Relaxed point defects in La10Bi8O27 (P1)

Each is one defect in a periodic cell, named by the atoms that it adds and removes. Nearby atoms may have rearranged, and its site needn't be the most stable one. Unless it was free, the lattice is the bulk crystal's, which may come from another functional.

One O vacancy (Bi16La20O53, charge +2), loosely relaxed in r2SCAN:
89
Lattice="-6.1619 10.1927 -0.0003 -6.1588 3.062 9.7545 10.2822 10.1925 -0.0016" pbc="T T T"
O -2.086 7.981 0.52
O 6.161 7.952 0.59
O 2.154 7.864 0.68
O -4.11 11.31 0.749
O -2.123 14.365 0.745
O 6.13 14.37 0.707
O 4.028 18.08 0.675
O 0.014 4.164 0.753
O -0.012 11.294 0.779
O 4.139 11.361 0.819
O 2.088 14.372 0.754
O 8.177 11.388 0.851
O -0.154 6.598 2.35
O -4.006 6.577 2.353
O -6.197 10.372 2.41
O -2.054 10.425 2.414
O 2.045 10.35 2.417
O -1.869 16.71 2.438
O 6.171 10.429 2.467
O 1.917 16.735 2.454
Bi 6.164 14.755 2.727
Bi -0.006 4.592 2.762
Bi -2.108 14.704 2.771
Bi 2.086 14.719 2.782
La -2.075 8.051 2.934
Bi -4.121 11.128 2.908
Bi -0.001 11.082 2.907
La 2.07 7.856 2.991
Bi 4.074 11.119 2.99
Bi 8.241 11.115 2.98
La 4.107 18.088 2.991
La -0.003 18.211 3.002
O 4.129 14.933 3.179
O -4.134 15.09 3.158
O -4.147 9.15 3.738
O 0.015 9.14 3.829
O 4.079 9.126 3.763
O 2.077 19.344 3.816
O -2.096 7.388 5.35
O -6.149 7.41 5.421
O 2.094 7.374 5.423
O -0.03 17.628 5.396
O -3.955 11.496 6.002
O 3.948 11.484 5.995
Bi -2.115 5.397 6.223
La -0.013 8.433 6.244
La -4.116 8.74 6.217
Bi -4.04 15.591 6.24
Bi 4.125 15.623 6.23
Bi -0.03 15.659 6.229
La -2.065 18.95 6.238
La 2.063 18.773 6.25
Bi -1.99 11.86 6.441
Bi 1.989 11.885 6.45
Bi -6.162 12.052 6.495
Bi 0.002 22.23 6.48
O -6.149 16.216 6.729
O -4.136 6.156 6.774
O -6.311 9.988 6.809
O 2.029 16.343 6.763
O -2.026 16.397 6.808
O 0.141 20.17 6.814
O -1.848 9.856 6.932
O 1.82 9.881 6.931
O -8.227 12.611 7.007
O -6.195 5.195 8.387
O -4.083 15.373 8.394
O 0.007 15.356 8.365
O -8.23 15.476 8.355
O -10.536 12.228 8.543
O -2.045 12.306 8.478
O 2.062 12.329 8.487
O -4.145 8.621 8.563
O -5.914 12.227 8.561
O -2.058 18.83 8.583
O 0.003 8.474 8.691
O -8.21 8.565 8.653
La -4.137 6.335 9.234
La -6.152 16.437 9.238
La -2.061 16.545 9.249
La 2.066 16.508 9.237
La -6.171 9.833 9.429
La -0.005 20.029 9.441
La -2.008 9.759 9.494
La -8.248 13.211 9.458
La -4.151 19.978 9.495
La -4.045 13.211 9.714
La 4.079 13.237 9.708
La -0.008 13.279 9.718

One La vacancy (Bi16La19O54, charge -3), loosely relaxed in r2SCAN:
89
Lattice="-6.1619 10.1927 -0.0003 -6.1588 3.062 9.7545 10.2822 10.1925 -0.0016" pbc="T T T"
La 10.211 10.209 0.077
La 2.124 10.265 0.075
O -2.046 7.999 0.544
O 0.025 4.268 0.674
O 6.152 7.745 0.691
O 6.133 14.41 0.723
O -2.074 14.462 0.723
O 2.058 14.539 0.699
O 2.022 7.892 0.762
O -4.105 11.405 0.774
O -0.043 11.435 0.776
O 4.129 18.048 0.772
O 3.924 11.687 1.008
O 8.437 11.778 1.168
O -2.079 10.4 2.412
O -3.925 6.472 2.476
O -0.117 6.497 2.505
O -6.141 10.306 2.525
O 1.984 10.4 2.55
O -1.995 16.753 2.616
Bi -0.019 4.459 2.706
Bi 6.155 14.644 2.747
Bi 2.067 14.715 2.745
O 1.901 16.747 2.652
Bi -2.062 14.719 2.761
O 6.214 10.761 2.946
La -0.003 18.423 2.905
La -2.061 8.02 2.953
La 2.042 7.964 3.039
Bi -4.107 11.108 3.003
Bi -0.041 11.132 3.016
Bi 4.065 11.277 3.112
O -4.127 14.609 3.127
La 4.125 18.058 3.05
Bi -8.125 11.21 3.188
O 4.119 14.945 3.161
O -4.107 9.075 3.731
O -0.043 9.105 3.719
O 4.076 9.198 3.696
O 2.113 19.339 3.831
O -2.099 7.523 5.403
O 2.04 7.517 5.436
O -0.024 17.721 5.381
O -6.11 7.446 5.475
O -4.016 11.324 5.699
O -0.017 11.326 5.675
O 4.037 11.361 5.9
Bi -2.064 5.541 6.233
La -0.023 8.844 6.245
La -4.1 8.854 6.236
Bi 4.157 15.636 6.239
Bi -4.122 15.71 6.209
Bi -0.056 15.748 6.159
La -2.052 19.054 6.242
La 2.065 18.773 6.278
Bi -2.083 12.003 6.474
Bi 2.052 12.004 6.531
Bi -6.139 12.119 6.549
Bi -0.019 22.288 6.532
O 2.095 16.318 6.665
O -2.106 16.405 6.696
O -4.102 6.186 6.814
O -6.179 16.404 6.758
O -6.356 10.059 6.857
O 0.216 20.239 6.867
O -2.033 9.944 7.035
O 2.002 9.94 7.042
O -8.205 12.624 7.04
O -0.008 15.737 8.23
O -6.184 5.179 8.387
O -4.11 15.424 8.36
O -8.211 15.503 8.369
O -2.4 12.208 8.547
O -0.019 8.603 8.631
O -4.22 8.651 8.592
O 2.331 12.23 8.601
O -10.545 12.273 8.604
O -5.889 12.286 8.612
O -1.915 18.836 8.569
O -8.224 8.533 8.663
La 2 16.438 9.232
La -2.017 16.521 9.226
La -6.151 16.562 9.21
La -4.129 6.376 9.253
La -6.141 9.846 9.47
La -2.006 9.942 9.498
La -8.216 13.281 9.538
La -0.007 20.016 9.457
La -4.195 20.106 9.502

One Bi vacancy (Bi15La20O54, charge -3), loosely relaxed in r2SCAN:
89
Lattice="-6.1619 10.1927 -0.0003 -6.1588 3.062 9.7545 10.2822 10.1925 -0.0016" pbc="T T T"
La 2.051 10.188 0.023
La 4.116 20.354 0.011
O 2.034 14.521 0.315
O 6.003 8.004 0.508
O -1.974 8.077 0.518
O 2.005 7.855 0.747
O 4.257 18.056 0.705
O 0.041 4.151 0.81
O 4.136 11.317 0.8
O -4.082 11.358 0.788
O -0.045 11.368 0.848
O 8.161 11.36 0.827
O -2.176 14.37 0.77
O 6.023 14.352 0.85
O 1.956 17.113 2.202
O -3.788 6.598 2.288
O 4.264 6.546 2.44
O -6.224 10.4 2.44
O -0.179 6.571 2.451
O 2.04 10.419 2.476
O 6.194 10.399 2.451
O -2.052 10.497 2.505
Bi 0.004 4.566 2.817
Bi -2.083 14.734 2.776
La -2.061 8.101 2.945
Bi 6.202 14.835 2.869
La 0.084 18.183 2.933
La 2.078 7.904 3.038
Bi -4.162 11.117 2.967
Bi 4.144 11.136 2.957
Bi 8.208 11.115 2.971
Bi 0.006 11.157 2.971
La 4.017 17.847 2.992
O -4.119 15.078 3.209
O 4.362 15.365 3.582
O -4.162 9.124 3.7
O 4.077 9.146 3.72
O 0.03 9.184 3.823
O 2.079 19.403 3.939
O 2.094 7.423 5.423
O -2.104 7.455 5.374
O -0.064 17.655 5.422
O -6.15 7.453 5.535
O -4.146 11.262 5.932
O 4.124 11.29 6.061
La -4.139 8.826 6.173
Bi 4.114 15.623 6.175
La -2.039 19.036 6.238
Bi -2.069 5.447 6.251
La -0.023 8.564 6.276
Bi -4.064 15.631 6.263
Bi -0.066 15.655 6.264
La 2.042 18.738 6.287
Bi 2.047 12.008 6.527
Bi -6.174 12.061 6.471
Bi -2.098 12.053 6.456
Bi 0.006 22.249 6.468
O -4.122 6.084 6.743
O -1.847 10.012 6.809
O -6.122 16.34 6.786
O 2.014 16.309 6.78
O -6.452 10.032 6.902
O 1.806 9.96 6.878
O -2.094 16.39 6.852
O 0.294 20.224 6.89
O -0.045 12.663 7.047
O -8.214 12.804 7.027
O -6.193 5.205 8.431
O -4.121 15.259 8.39
O -8.219 15.547 8.373
O -0.021 15.501 8.394
O -4.173 8.641 8.531
O -2.371 12.231 8.519
O -10.494 12.302 8.534
O -5.908 12.272 8.539
O 2.273 12.276 8.589
O -1.914 18.877 8.558
O -8.188 8.523 8.745
O -0.204 8.562 8.652
La -4.158 6.342 9.202
La 2.041 16.471 9.271
La -6.063 16.568 9.313
La -2.145 16.623 9.337
La -2.06 9.843 9.434
La -6.193 9.868 9.448
La -0.038 13.219 9.448
La -8.229 13.291 9.435
La 0.018 20.037 9.488
La -4.131 19.893 9.646

One interstitial O atom (Bi16La20O55, charge -2), loosely relaxed in r2SCAN:
91
Lattice="-6.1619 10.1927 -0.0003 -6.1588 3.062 9.7545 10.2822 10.1925 -0.0016" pbc="T T T"
La -6.171 10.182 0.031
La 2.066 10.194 0.036
O 6.153 7.976 0.545
O -2.065 8.08 0.502
O -2.33 14.515 0.703
O 2.302 14.508 0.7
O 4.094 18.04 0.739
O 0.014 4.131 0.83
O 2.062 7.861 0.758
O -4.095 11.363 0.809
O 4.169 11.357 0.8
O 8.157 11.355 0.845
O 6.125 14.367 0.795
O -0.065 11.245 0.855
O -3.847 6.639 2.305
O -0.274 6.646 2.299
O -0.009 14.04 2.285
O -6.224 10.37 2.453
O 2.061 10.433 2.466
O 6.177 10.365 2.464
O -1.869 16.712 2.459
O 1.865 16.721 2.47
O -2.084 10.517 2.551
Bi -0.058 4.669 2.83
Bi -2.067 14.663 2.758
Bi 2.041 14.668 2.755
Bi 6.211 14.85 2.806
La -2.053 8.137 2.966
Bi -4.162 11.143 2.985
Bi 4.123 11.105 2.972
Bi 8.194 11.073 2.976
Bi 0.008 11.167 2.993
La 4.109 17.972 3.027
La -0.011 18.171 2.964
La 2.038 7.798 3.052
O 1.894 5.118 3.269
O 4.258 15.296 3.262
O -4.186 9.135 3.726
O 4.061 9.104 3.725
O 2.083 19.3 3.837
O 0.041 9.142 3.852
O -2.106 7.45 5.388
O -0.05 17.638 5.423
O -6.123 7.423 5.487
O 2.101 7.425 5.517
O -4.129 11.264 5.979
O 4.122 11.264 6.002
La -4.117 8.83 6.219
Bi -0.033 15.632 6.247
La -2.043 19.021 6.226
Bi -2.063 5.454 6.32
La -0.014 8.537 6.312
Bi -4.101 15.636 6.335
Bi 4.141 15.622 6.257
La 2.049 18.731 6.27
Bi -2.066 12.001 6.504
Bi 2.057 12.018 6.515
Bi -6.169 12.054 6.476
Bi -0.001 22.243 6.483
O -4.124 6.13 6.823
O -6.157 16.341 6.833
O -2.047 16.319 6.834
O 2.06 16.316 6.781
O -6.468 10.022 6.861
O -1.841 9.957 6.933
O 1.813 9.976 6.929
O 0.294 20.211 6.874
O -0.006 12.653 7.068
O -8.224 12.797 7.052
O -6.202 5.178 8.426
O 0.036 15.475 8.383
O -5.887 12.255 8.54
O -4.128 15.429 8.5
O -8.201 15.577 8.454
O -4.216 8.683 8.553
O -2.314 12.24 8.571
O -10.545 12.253 8.552
O 2.303 12.253 8.587
O -1.974 18.873 8.552
O -8.215 8.543 8.725
O -0.001 8.533 8.754
La -4.172 6.385 9.265
La 2.064 16.493 9.291
La -2.018 16.566 9.262
La -8.24 13.291 9.448
La -2.073 9.806 9.52
La -6.202 9.89 9.458
La -0.023 13.207 9.47
La -6.157 16.575 9.535
La -4.103 20.004 9.497
La 0.035 20.055 9.467

One interstitial La atom (Bi16La21O54, charge +3), loosely relaxed in r2SCAN:
91
Lattice="-6.1619 10.1927 -0.0003 -6.1588 3.062 9.7545 10.2822 10.1925 -0.0016" pbc="T T T"
La 0.053 0.142 0.02
La 2.036 10.249 0.026
O -2.057 8.035 0.552
O 2.033 7.9 0.716
O 8.11 11.254 0.748
O 4.102 11.358 0.673
O 6.051 14.416 0.732
O 3.956 18.173 0.71
O -0.012 4.233 0.81
O 6.106 7.729 0.759
O -0.11 11.417 0.81
O -4.097 11.536 0.823
O -1.962 14.558 0.795
O 2.124 14.144 1.2
La 0.232 15.7 1.176
O -3.969 6.666 2.3
O -0.278 6.622 2.45
O -6.22 10.448 2.46
O 1.937 10.421 2.465
O 6.135 10.408 2.485
O -2.114 10.496 2.452
Bi -3.956 4.659 2.722
Bi 0.141 4.652 2.813
Bi -2.333 14.24 2.847
O 1.92 16.546 2.807
O 2.167 5.324 2.884
Bi 8.18 11.148 2.901
Bi -0.075 11.185 2.943
La 1.863 7.977 3.049
La -2.122 8.125 2.974
Bi 4.058 11.069 3.045
Bi -4.185 11.174 3.033
La 4.073 18.078 3.027
Bi 2.407 14.551 3.238
La 0.075 18.304 3.21
O -0.936 15.69 3.283
O 4.372 15.181 3.372
O 4.025 8.955 3.542
O -4.216 9.152 3.719
O -0.062 9.23 3.879
O 2.072 19.409 3.851
O 2.043 7.414 5.406
O -2.144 7.469 5.371
O 4.04 11.209 5.351
O -6.209 7.523 5.458
O -0.033 17.762 5.512
O -3.995 11.379 5.875
Bi -2.23 5.451 6.117
La -2.079 19.027 6.148
La -4.186 8.879 6.17
Bi 2.011 12.032 6.187
Bi -3.994 15.63 6.165
Bi -0.053 15.736 6.25
La -0.031 8.5 6.251
Bi 4.059 15.739 6.29
La 2.036 18.902 6.343
Bi -1.934 11.962 6.471
Bi -6.162 12.117 6.508
O -6.2 16.148 6.559
Bi -0.153 22.322 6.616
O 1.882 9.979 6.677
O -4.194 6.242 6.774
O -8.325 12.563 6.776
O -2.063 16.449 6.815
O -1.877 9.903 6.945
O -6.35 10.067 6.924
O 2 16.466 6.855
O 0.063 20.266 6.921
O 0.188 12.224 7.449
O 2.985 12.286 8.013
O -4.114 15.381 8.317
O -8.324 15.454 8.266
O -0.063 15.444 8.421
O -6.195 5.329 8.459
O -2.389 12.258 8.499
O -4.195 8.717 8.575
O -6.032 12.382 8.588
O -2.156 18.95 8.558
O -8.273 8.624 8.739
O -5.933 18.52 8.661
O -10.42 12.255 8.75
La -6.225 16.188 8.954
La -3.841 20.446 9.042
La -4.175 6.416 9.218
La -2.403 9.966 9.287
La 1.985 16.523 9.27
La -2.104 16.576 9.284
La -6.295 9.892 9.478
La -8.314 13.242 9.499
La 0.01 20.075 9.482
La -0.175 13.293 9.592

One interstitial Bi atom (Bi17La20O54, charge +5), loosely relaxed in r2SCAN:
91
Lattice="-6.1619 10.1927 -0.0003 -6.1588 3.062 9.7545 10.2822 10.1925 -0.0016" pbc="T T T"
La 0.123 7.109 0.007
La 6.077 10.207 0.002
La 2.101 10.294 0.029
La 4.099 20.362 0.005
O 0.011 4.297 0.613
O 6.07 7.938 0.618
O -1.956 7.994 0.585
O 2.114 8 0.739
O 6.127 14.36 0.732
O -2.036 14.463 0.716
O 4.094 18.046 0.741
O -4.108 11.339 0.762
O -0.03 11.324 0.8
O 2.089 14.369 0.816
O 4.128 11.438 0.894
O 8.168 11.384 0.869
O -3.903 6.567 2.352
O -6.208 10.362 2.437
O -2.08 10.427 2.43
O 1.827 16.74 2.445
O 0.025 6.624 2.463
O 4.082 6.59 2.464
O 6.144 10.414 2.472
O 2.065 10.491 2.506
Bi -0.008 4.56 2.664
Bi 2.098 14.741 2.85
Bi -2.088 14.75 2.767
Bi 6.145 14.763 2.76
La -2.032 8.059 2.964
Bi -4.13 11.143 2.952
Bi 8.225 11.1 2.986
Bi -0.047 11.175 2.954
Bi 4.106 11.199 3.041
O -4.139 14.412 2.992
La -0.094 18.197 2.968
La 2.085 8.056 3.088
O 4.128 15.217 3.145
La 4.124 18.056 3.053
O -4.136 9.112 3.724
O 0.006 9.216 3.844
O 2.037 19.304 3.784
O 4.089 9.231 3.902
O -0.126 17.532 5.331
O 2.068 7.365 5.424
O -2.05 7.502 5.433
O -6.215 7.417 5.568
O -3.995 11.425 5.918
O 0.225 12.578 5.99
La -3.758 9.046 6.072
La 1.722 18.747 6.068
O 3.858 12.72 6.182
Bi 4.097 15.389 6.196
Bi -0.081 15.515 6.212
Bi -2.125 5.488 6.278
La 0.054 8.558 6.26
Bi -4.135 15.589 6.28
La -2.075 18.739 6.278
Bi -6.174 11.961 6.499
Bi -2.039 12.151 6.494
Bi 0.02 22.286 6.557
Bi 2.034 11.989 6.7
O 1.985 16.211 6.68
O 2.091 9.96 6.815
O -6.175 16.336 6.8
O -2.084 16.327 6.831
O -0.054 20.189 6.763
O -4.178 6.118 6.888
O -6.33 9.86 6.868
O -1.713 10.108 6.862
O -8.242 12.578 7.06
Bi -6.096 7.841 7.769
O -6.267 5.132 8.367
O -0.056 15.294 8.362
O -4.118 15.404 8.425
O -8.198 15.474 8.415
O -8.228 8.458 8.474
O -4.122 8.737 8.498
O -5.879 12.286 8.532
O -10.5 12.175 8.623
O -2.103 12.353 8.573
O 0.079 8.59 8.666
O 2 12.233 8.722
O -2.048 18.816 8.655
La 1.885 16.369 9.238
La -6.137 16.512 9.281
La -2.08 16.536 9.292
La -3.964 6.255 9.408
La -1.966 9.865 9.487
La -8.217 13.239 9.512
La -0.09 20.018 9.5
La -4.125 19.933 9.619

One interstitial Bi atom (Bi17La20O54, charge +3), loosely relaxed in r2SCAN:
91
Lattice="-6.1619 10.1927 -0.0003 -6.1588 3.062 9.7545 10.2822 10.1925 -0.0016" pbc="T T T"
La 2.09 10.243 0.216
O 6.156 7.933 0.515
O -2.096 7.935 0.645
O -0.046 4.225 0.719
O 8.156 11.254 0.66
O -2.129 14.329 0.729
O 2.049 14.422 0.677
O 4.1 18.065 0.682
O 1.986 7.9 0.752
O -4.128 11.359 0.784
O 6.135 14.314 0.822
O 4.091 11.41 0.867
O -0.041 11.477 0.937
O 6.102 10.305 2.289
O -6.22 10.395 2.346
O 4.229 6.52 2.373
O 1.925 16.723 2.412
O -4.061 6.538 2.455
O -0.224 6.563 2.488
O -2.124 10.426 2.472
O 2.021 10.453 2.602
Bi -2.135 14.706 2.749
Bi 2.011 14.701 2.72
Bi -0.04 4.542 2.761
Bi 8.076 11.055 2.762
Bi 6.113 14.703 2.836
Bi -4.202 11.153 2.942
La -0.032 18.173 2.924
La 2.003 7.867 3.046
La -2.125 8.042 3.028
Bi -0.063 11.137 3.046
Bi 4.146 11.108 3.012
La 4.064 18.087 2.984
O -4.163 15.082 3.135
O 4.05 14.759 3.193
O 4.071 9.094 3.733
O 2.063 19.282 3.674
O -0.041 9.144 3.809
O -4.244 9.209 3.864
O -6.204 7.308 5.397
O -2.14 7.519 5.425
O -0.081 17.597 5.41
O 2.067 7.561 5.461
Bi -6.849 11.037 5.503
O -4.856 11.941 6.002
O 1.133 20.716 6.044
Bi -2.121 5.515 6.206
Bi 4.146 15.537 6.242
Bi -0.114 15.575 6.244
Bi -4.011 15.779 6.204
La 1.973 18.485 6.228
La -2.111 18.973 6.215
La -4.164 8.659 6.304
La -0.083 8.651 6.277
O 4.36 11.207 6.265
Bi -4.084 2.057 6.429
O -7.681 12.832 6.391
Bi 2.111 11.994 6.491
Bi -2.124 12.1 6.549
O 2.013 16.08 6.726
O -6.17 16.409 6.732
O -4.128 6.205 6.83
O -2.091 10.04 6.812
O 1.869 9.967 6.863
O -0.054 12.506 6.873
O -2.075 16.46 6.856
O -6.362 9.707 7.042
Bi -5.813 13.461 7.153
O -8.183 15.317 8.334
O -6.175 5.18 8.395
O -4.125 15.344 8.39
O -0.063 15.423 8.364
O -10.243 12.145 8.526
O 2.228 12.238 8.545
O -8.555 8.453 8.553
O -4.109 8.633 8.645
O -2.315 12.28 8.617
O -1.983 18.86 8.58
O -0.098 8.578 8.65
O -6.112 12.308 8.861
La 2.013 16.446 9.239
La -6.186 16.541 9.242
La -4.153 6.346 9.269
La -2.059 16.571 9.294
La -0.041 13.172 9.437
La -2.096 9.812 9.486
La -6.17 9.898 9.488
La -4.122 20.026 9.454
La 0.007 19.971 9.613
La -8.283 13.237 9.746
La -2.022 23.383 9.672

O in place of one La atom (Bi16La19O55, charge +1), loosely relaxed in r2SCAN:
90
Lattice="-6.1619 10.1927 -0.0003 -6.1588 3.062 9.7545 10.2822 10.1925 -0.0016" pbc="T T T"
O 6.255 8.035 0.533
O 2.057 7.638 0.556
O -2.583 8.167 0.743
O 4.069 11.323 0.724
O 2.067 14.411 0.736
O 4.096 18.117 0.681
O 8.164 11.257 0.781
O -2.046 14.36 0.764
O 6.044 14.402 0.826
O -4.088 11.442 0.876
O -0.027 11.422 0.867
O -0.048 3.823 1.105
O 1.978 10.152 2.273
O -1.757 16.747 2.332
O 2.008 16.809 2.433
O -6.136 10.412 2.458
O -2.035 10.471 2.522
O 6.103 10.487 2.484
O -4.128 6.516 2.648
Bi -2.018 14.762 2.779
Bi 2.003 14.779 2.761
O -0.286 6.413 2.924
Bi 4.01 11.051 2.902
Bi 8.217 11.161 2.928
Bi 6.07 14.676 2.859
O 2.123 5.02 3.05
La 1.959 7.734 3.047
La -2.117 7.968 2.98
Bi 0.046 11.04 2.966
Bi -4.125 11.171 3.032
La 4.114 18.157 3.019
La 0.039 18.292 2.982
Bi 0.083 4.411 3.069
O 4.015 14.622 3.309
O 4.015 9.041 3.683
O 0.01 9.075 3.807
O 2.066 19.401 3.798
O -4.117 9.203 3.885
O -6.123 7.389 5.417
O 2.061 7.427 5.412
O -0.016 17.662 5.392
O -2.144 7.461 5.47
O -8.021 12.48 5.831
O 4.117 11.298 5.895
O -4.332 12.444 5.998
La -0.023 8.534 6.227
La -4.104 8.673 6.224
Bi -4.087 15.614 6.249
La -2.063 18.99 6.175
Bi -2.157 5.49 6.34
Bi 6.094 12.047 6.333
Bi -0.005 15.672 6.28
Bi 4.162 15.652 6.34
La 2.038 18.762 6.294
Bi 2.063 12.057 6.421
O -6.176 9.933 6.511
Bi -2.007 12.076 6.521
Bi -6.217 11.946 6.635
O -1.961 9.999 6.806
O 1.796 10.02 6.806
O -6.208 16.302 6.784
O 2.106 16.297 6.786
O -2.068 16.352 6.795
O 0.223 20.248 6.832
O -4.146 6.37 7.003
O -0.036 12.723 7.042
O -10.385 12.479 8.383
O -4.119 15.383 8.408
O 0.012 15.534 8.411
O -6.163 5.283 8.5
O 2.354 12.296 8.468
O -6.265 12.693 8.513
O -8.293 15.479 8.466
O -2.116 18.863 8.53
O -8.571 8.442 8.57
O -2.281 12.191 8.59
O 0.01 8.564 8.65
O -4.031 8.853 8.792
La -6.173 16.483 9.247
La -2.07 16.585 9.261
O -4.912 9.877 9.411
La 2.065 16.577 9.354
La 0.025 20.033 9.429
La -4.008 20.09 9.431
La -4.202 6.396 9.459
La -1.743 9.843 9.484
La 0.009 13.309 9.489
La -4.141 13.265 9.634
La -6.14 3.09 9.732
La -8.322 13.309 9.734

O in place of one La atom (Bi16La19O55, charge -1), loosely relaxed in r2SCAN:
90
Lattice="-6.1619 10.1927 -0.0003 -6.1588 3.062 9.7545 10.2822 10.1925 -0.0016" pbc="T T T"
La 2.036 10.211 0.05
O 6.238 8.11 0.526
O 4.067 18.147 0.686
O -2.659 8.138 0.75
O -4.154 11.345 0.839
O 8.148 11.337 0.78
O 4.074 11.401 0.798
O 1.971 14.453 0.751
O 6.055 14.489 0.811
O 2.532 8.105 0.922
O -0.059 11.379 0.902
O -0.001 3.855 1.067
O -2.126 13.838 1.102
O -1.374 16.442 2.249
O 6.136 10.472 2.446
O -6.196 10.436 2.451
O -2.116 10.454 2.487
O 1.954 10.469 2.52
O 2.047 16.824 2.488
O -4.222 6.51 2.764
O -0.355 6.454 2.835
Bi 1.932 14.793 2.771
Bi 8.184 11.182 2.931
Bi 6.022 14.665 2.854
Bi 0.143 4.487 3.017
O 2.145 5.231 3.006
La 1.892 7.884 3.043
La -2.168 7.985 2.99
Bi 4.052 11.105 2.979
Bi -4.158 11.183 2.993
Bi -0.079 11.158 3.02
Bi -2.06 14.657 2.971
La 4.086 18.201 3.027
La 0.02 18.279 2.969
O 3.956 14.386 3.155
O 4.033 9.05 3.705
O -0.071 9.167 3.801
O 2.041 19.423 3.827
O -4.171 9.231 3.883
O -6.174 7.363 5.433
O -2.151 7.418 5.391
O -0.052 17.698 5.409
O 1.998 7.52 5.512
O 4.079 11.313 5.943
O -8.023 12.463 5.945
O -4.434 12.632 5.957
La -4.068 8.578 6.249
La -2.115 18.996 6.185
Bi -2.138 5.439 6.283
La -0.128 8.613 6.299
Bi 6.065 12.058 6.337
Bi 4.081 15.603 6.299
Bi -4.162 15.701 6.317
Bi -0.051 15.706 6.305
La 2.026 18.784 6.29
Bi 2.01 12.103 6.41
Bi -2.064 12.257 6.442
O -6.134 9.927 6.519
O -2.021 10.185 6.604
Bi -6.202 11.933 6.703
O -4.181 6.141 6.84
O 1.722 10.083 6.818
O 2.047 16.338 6.81
O -6.272 16.386 6.849
O -2.104 16.39 6.835
O 0.195 20.259 6.822
O -0.062 12.833 6.98
O -2.724 8.027 8.29
O -6.198 5.281 8.45
O -10.436 12.451 8.38
O -8.288 15.324 8.404
O -0.028 15.595 8.443
O -2.308 12.332 8.502
O 2.283 12.353 8.458
O -4.183 15.475 8.461
O -2.17 18.884 8.545
O -8.575 8.489 8.563
O -6.215 12.532 8.629
O 0.045 8.624 8.695
O -3.997 8.717 8.719
La -6.282 16.547 9.309
La -2.129 16.619 9.302
La 2.073 16.626 9.349
La -4.131 6.332 9.385
La -0.039 20.048 9.403
La -4.132 20.097 9.425
La -1.952 10.001 9.524
La -0.019 13.355 9.493
La -8.321 13.28 9.734
La 4.094 13.288 9.721

O in place of one La atom (Bi16La19O55, charge -3), loosely relaxed in r2SCAN:
90
Lattice="-6.1619 10.1927 -0.0003 -6.1588 3.062 9.7545 10.2822 10.1925 -0.0016" pbc="T T T"
La 10.23 10.212 0.062
La 2.103 10.299 0.083
O -2.08 7.983 0.546
O 0.012 4.272 0.663
O -4.102 11.43 0.735
O 6.145 14.418 0.703
O 2.093 14.548 0.695
O -2.092 14.574 0.681
O 4.164 18.024 0.744
O 6.169 7.484 0.768
O 2.012 7.879 0.752
O 5.31 8.709 0.75
O -0.04 11.487 0.781
O 3.935 11.693 1.009
O 8.424 11.763 1.16
O -2.075 10.386 2.387
O -3.921 6.453 2.488
O -0.083 6.495 2.504
O -6.13 10.281 2.488
O 1.983 10.405 2.55
Bi -0.012 4.453 2.7
Bi 6.163 14.62 2.736
Bi -2.057 14.707 2.734
Bi 2.067 14.723 2.742
O 1.93 16.758 2.679
O -2.023 16.741 2.791
La -2.053 8.009 2.955
La 2.069 7.986 3.038
Bi -4.104 11.092 2.998
Bi -0.041 11.129 3.015
La 4.132 18.053 3.034
La -0.024 18.466 2.98
O 6.225 10.856 3.096
Bi 4.06 11.303 3.126
O -4.122 14.48 3.082
Bi -8.089 11.233 3.194
O 4.126 14.882 3.171
O -4.102 9.045 3.701
O -0.042 9.1 3.705
O 4.069 9.237 3.767
O 2.121 19.361 3.824
O -2.098 7.527 5.407
O 2.045 7.528 5.438
O -0.002 17.763 5.403
O -6.108 7.469 5.461
O -4.018 11.279 5.526
O 0.037 11.333 5.666
O 4.04 11.416 5.904
Bi -2.068 5.539 6.227
La -4.105 8.848 6.204
La -0.006 8.855 6.234
Bi -4.103 15.726 6.208
Bi 4.155 15.655 6.235
Bi -0.043 15.775 6.151
La -2.038 19.065 6.229
Bi -2.132 12.004 6.325
La 2.089 18.807 6.282
Bi -0.016 22.3 6.513
Bi 2.048 12.03 6.553
Bi -6.104 12.165 6.629
O -6.177 16.378 6.732
O -2.084 16.436 6.702
O 2.102 16.353 6.664
O -4.113 6.204 6.818
O -6.327 10.097 6.872
O 0.22 20.254 6.876
O 2.05 9.946 7.015
O -2.038 9.975 6.988
O -8.173 12.657 6.959
O 0.008 15.712 8.222
O -2.711 12.264 8.307
O -6.192 5.17 8.38
O -8.216 15.518 8.367
O -4.106 15.459 8.358
O 0.047 8.6 8.569
O -4.209 8.689 8.576
O 2.323 12.176 8.644
O -10.509 12.292 8.594
O -1.965 18.855 8.585
O -8.216 8.547 8.659
O -5.976 12.289 8.712
La 2.005 16.438 9.226
La -1.998 16.502 9.227
La -6.152 16.604 9.189
La -4.132 6.391 9.253
La -2.136 9.993 9.426
La -3.992 20.019 9.416
La -6.145 9.857 9.484
La 0.039 20.029 9.459
La -8.225 13.301 9.554
